Relaxed structures: Pa-3 PdAs2(110) on Fm-3m Cu(110)

1 cell of PdAs2(110) on 6 of Cu(110), with [001] along [1-1-1]; the film is strained by +2.9% and +2.9% in the plane and −2.5% along its normal. The learned potential PET-MAD placed the film on the substrate, for up to three pairs of terminations. DFT then relaxed up to 6 Å on each side of the interface, with the rest of the substrate held and the rest of the film rigid, and the same atoms of each slab alone.

The interface (24 As, 60 Cu and 12 Pd atoms), relaxed in r2SCAN+rVV10:
96
Lattice="5.0479 3.5694 0 -5.0479 7.1388 0 0 0 38.4" pbc="T T F"
Cu -1.258 1.783 7.329
Cu 1.266 1.783 7.329
Cu -3.782 5.352 7.329
Cu -1.258 5.352 7.329
Cu 1.266 5.352 7.329
Cu -1.258 8.921 7.329
Cu -2.52 3.568 8.464
Cu 0.004 3.568 8.464
Cu 2.528 3.568 8.464
Cu -5.044 7.137 8.464
Cu -2.52 7.137 8.464
Cu 0.004 7.137 8.464
Cu -1.257 1.785 9.761
Cu 1.267 1.785 9.761
Cu -3.781 5.354 9.761
Cu -1.257 5.354 9.761
Cu 1.267 5.354 9.761
Cu -1.257 8.924 9.761
Cu 0.001 0 10.996
Cu -2.523 3.569 10.996
Cu 0.001 3.569 10.996
Cu 2.525 3.569 10.996
Cu -2.523 7.139 10.996
Cu 0.001 7.139 10.996
Cu -1.262 1.785 12.234
Cu 1.262 1.785 12.234
Cu -3.786 5.354 12.234
Cu -1.262 5.354 12.234
Cu 1.262 5.354 12.234
Cu -1.262 8.924 12.234
Cu -0.009 3.568 13.492
Cu 2.514 3.566 13.482
Cu 5.04 3.571 13.484
Cu -2.534 7.142 13.487
Cu -0.005 7.138 13.487
Cu 2.517 7.139 13.48
Cu 1.248 1.787 14.743
Cu 1.244 5.345 14.747
Cu 3.766 5.347 14.74
Cu -1.273 5.361 14.736
Cu -1.273 8.925 14.745
Cu 1.245 8.929 14.737
Cu -0.042 3.553 16.012
Cu 2.495 3.561 15.992
Cu 5.02 3.581 15.991
Cu -0.012 7.142 15.997
Cu 2.499 7.137 15.96
Cu -2.525 7.152 15.993
Cu 1.229 1.771 17.235
Cu -3.814 5.414 17.214
Cu 1.191 5.32 17.27
Cu 3.722 5.332 17.253
Cu -1.28 5.357 17.269
Cu -1.275 8.944 17.282
Cu 2.405 7.207 18.395
Cu -0.073 3.544 18.544
Cu 2.441 3.507 18.521
Cu -2.503 7.102 18.541
Cu -0.04 7.15 18.47
Cu 0.001 0.054 18.566
As 3.365 5.49 19.734
As -3.625 5.334 19.819
As 1.512 1.69 19.889
Pd 0.994 5.384 20.029
Pd -1.071 8.876 20.054
As -0.575 3.843 21.079
As 3.811 3.722 21.465
Pd -2.377 5.237 22.122
As 1.269 6.663 22.143
As -1.036 7.416 22.115
Pd 0.407 1.79 22.291
As 2.221 3.183 23.219
As -4.077 6.655 23.272
As -0.989 4.797 24.222
Pd -0.993 8.901 24.239
As -1.039 2.363 24.255
Pd 1.514 5.353 24.25
As -2.908 7.534 25.219
As 0.872 7.541 25.342
Pd 0.258 1.791 26.298
As 3.94 3.219 26.295
Pd -2.225 5.312 26.342
As 1.618 3.967 26.359
As -0.271 6.65 27.305
As -1.518 3.149 27.543
As -3.396 8.266 28.218
Pd -0.97 8.897 28.295
As -3.593 5.853 28.384
Pd 1.561 5.327 28.502
As -0.271 3.874 29.537
As 3.499 3.988 29.584
Pd 0.545 1.624 30.274
Pd -2.234 5.241 30.261
As -0.912 7.334 30.311
As 1.495 6.83 30.571
As 2.781 2.207 31.122

The strained slab of Pa-3 PdAs2(110) alone (24 As and 12 Pd atoms), relaxed in r2SCAN+rVV10:
36
Lattice="5.0479 3.5694 0 -5.0479 7.1388 0 0 0 25.6" pbc="T T F"
As -2.324 3.893 6.943
As 1.621 1.194 7.562
As -3.729 5.884 7.74
Pd 1.399 5.593 7.843
Pd -1.105 8.938 7.826
As -0.458 4.032 8.52
As 3.293 4.093 8.562
Pd 0.201 1.759 9.595
As -1.039 7.468 9.721
Pd -2.349 5.348 9.798
As 1.302 6.852 9.859
As 2.164 3.166 10.549
As -4.224 6.744 10.798
As -1.094 2.301 11.713
As -1.006 4.739 11.807
Pd 1.462 5.313 11.785
Pd -1.085 8.928 11.766
As -2.986 7.529 12.74
As 0.794 7.537 12.863
Pd 0.18 1.786 13.819
As 3.862 3.215 13.816
As 1.54 3.962 13.881
Pd -2.304 5.307 13.864
As -0.349 6.645 14.826
As -1.596 3.144 15.065
As 1.573 1.122 15.74
Pd -1.049 8.892 15.816
As -3.671 5.848 15.905
Pd 1.482 5.323 16.024
As -0.35 3.869 17.058
As 3.421 3.983 17.105
Pd 0.467 1.619 17.796
Pd -2.313 5.236 17.783
As -0.991 7.329 17.833
As 1.416 6.825 18.093
As 2.702 2.202 18.643
